Relaxed structures from a DFT study of these cases:
- solid Ti(C15H27NSi)(C4H6) (C15H27NSi has SMILES Cc1c(C)c(C)[c-]([Si](C)(C)[N-]C(C)(C)C)c1C, C4H6 has SMILES C=CC=C); molecular crystal, 4 formula units per primitive cell, an ordered model of a disordered crystal
- gaseous Ti(C15H27NSi)(C4H6) (C15H27NSi has SMILES Cc1c(C)c(C)[c-]([Si](C)(C)[N-]C(C)(C)C)c1C, C4H6 has SMILES C=CC=C); 4 formula units per primitive cell, an ordered model of a disordered crystal

They can include metastable forms, forms that only their symmetry keeps from distorting, and reference structures, such as a clean host or a free molecule. Many lattices were held, and may come from another functional.

The crystal (Ti(C15H27NSi)(C4H6)), relaxed in rev-vdW-DF2 with the lattice free:
{"group": "P2_12_12_1", "cell": {"a": 10.317, "b": 12.314, "c": 15.189}, "sites": [["C", "4a", 0.0191, 0.1872, 0.407], ["C", "4a", 0.0596, 0.3915, 0.2161], ["C", "4a", 0.0694, 0.6356, 0.5323], ["C", "4a", 0.0789, 0.384, 0.7055], ["C", "4a", 0.0812, 0.1419, 0.6904], ["C", "4a", 0.0851, 0.8912, 0.5279], ["C", "4a", 0.0954, 0.1466, 0.1838], ["C", "4a", 0.1134, 0.8549, 0.0688], ["C", "4a", 0.1137, 0.3435, 0.1386], ["C", "4a", 0.116, 0.7377, 0.1041], ["C", "4a", 0.129, 0.2319, 0.1233], ["C", "4a", 0.1413, 0.7012, 0.4653], ["C", "4a", 0.1475, 0.8173, 0.4622], ["C", "4a", 0.2098, 0.6703, 0.0474], ["C", "4a", 0.2191, 0.2506, 0.8513], ["C", "4a", 0.2227, 0.6594, 0.398], ["C", "4a", 0.2317, 0.8476, 0.3923], ["C", "4a", 0.2318, 0.0379, 0.8684], ["C", "4a", 0.2428, 0.5408, 0.3799], ["H", "4a", 0.0021, 0.3915, 0.7558], ["H", "4a", 0.0071, 0.3575, 0.9477], ["H", "4a", 0.0077, 0.1831, 0.9358], ["H", "4a", 0.0094, 0.637, 0.771], ["H", "4a", 0.021, 0.1047, 0.379], ["H", "4a", 0.0247, 0.5627, 0.5031], ["H", "4a", 0.0309, 0.3751, 0.641], ["H", "4a", 0.0439, 0.1815, 0.4775], ["H", "4a", 0.0448, 0.9047, 0.107], ["H", "4a", 0.0465, 0.4794, 0.2185], ["H", "4a", 0.0532, 0.154, 0.621], ["H", "4a", 0.0659, 0.9724, 0.5007], ["H", "4a", 0.0833, 0.8564, 0.999], ["H", "4a", 0.0845, 0.3563, 0.2805], ["H", "4a", 0.0955, 0.2359, 0.3753], ["H", "4a", 0.1054, 0.0629, 0.161], ["H", "4a", 0.1196, 0.1568, 0.2536], ["H", "4a", 0.12, 0.3952, 0.08], ["H", "4a", 0.1257, 0.0287, 0.8659], ["H", "4a", 0.1308, 0.0632, 0.6955], ["H", "4a", 0.1339, 0.4606, 0.7046], ["H", "4a", 0.1359, 0.608, 0.5848], ["H", "4a", 0.1451, 0.2091, 0.0546], ["H", "4a", 0.1489, 0.9014, 0.5859], ["H", "4a", 0.1575, 0.4843, 0.897], ["H", "4a", 0.1758, 0.491, 0.4191], ["H", "4a", 0.178, 0.6702, 0.978], ["H", "4a", 0.1912, 0.2962, 0.5489], ["H", "4a", 0.2099, 0.8928, 0.0736], ["H", "4a", 0.2138, 0.5855, 0.0705], ["H", "4a", 0.2276, 0.52, 0.3103], ["H", "4a", 0.2301, 0.9871, 0.3037], ["H", "4a", 0.231, 0.02, 0.4175], ["N", "4a", 0.1563, 0.7371, 0.1978], ["Si", "4a", 0.1807, 0.2604, 0.7311], ["Ti", "4a", 0.0717, 0.7564, 0.3151]]}

A free molecule (19 C, 33 H, 1 N, 1 Si and 1 Ti atoms), relaxed in rev-vdW-DF2:
55
pbc="F F F"
H 0.064 3.617 -2.787
H 0.175 3.562 -1.008
H -1.098 2.639 -1.843
H 3.053 1.411 -2.112
H 2.601 2.864 -1.174
H 2.498 2.888 -2.945
H 0.838 1.659 -4.171
H -0.415 0.67 -3.401
H 1.285 0.119 -3.391
H -3.107 -1.579 3.365
H -3.378 -2.397 1.815
H -3.654 -0.648 1.956
H -0.576 -4.172 2.496
H -1.92 -3.927 1.367
H -0.278 -4.197 0.746
H -2.642 1.215 2.427
H -1.447 2.087 1.453
H -1.132 1.783 3.175
H 2.424 -1.897 0.177
H 2.651 -2.234 1.903
H 1.75 -3.376 0.88
H 2.088 3.524 1.012
H 1.657 2.753 2.552
H 0.378 3.269 1.428
H 3.952 1.598 0.496
H 3.646 0.364 1.74
H 3.636 -0.084 0.018
H -3.212 0.844 -0.825
H -1.922 0.545 -2.08
H 0.235 -2.962 -1.944
H -0.221 -1.341 -2.646
H -3.498 -1.551 -0.435
H -1.97 -3.238 -0.934
N 0.679 0.873 -0.819
C -0.049 2.965 -1.905
C 2.348 2.255 -2.056
C 0.63 1.001 -3.313
C -2.997 -1.472 2.271
C -0.859 -3.7 1.538
C -1.564 1.347 2.258
C 1.933 -2.309 1.069
C 0.894 1.75 -1.997
C 1.38 2.825 1.486
C 3.355 0.703 0.731
C -2.432 0.17 -1.183
C -0.397 -2.076 -1.852
C -2.651 -1.242 -1.055
C -1.731 -2.257 -1.356
C -1.566 -1.22 1.908
C -0.603 -2.226 1.58
C -0.905 0.037 1.931
C 0.656 -1.593 1.403
C 0.495 -0.173 1.624
Si 1.508 1.108 0.708
Ti -0.586 -0.573 -0.282
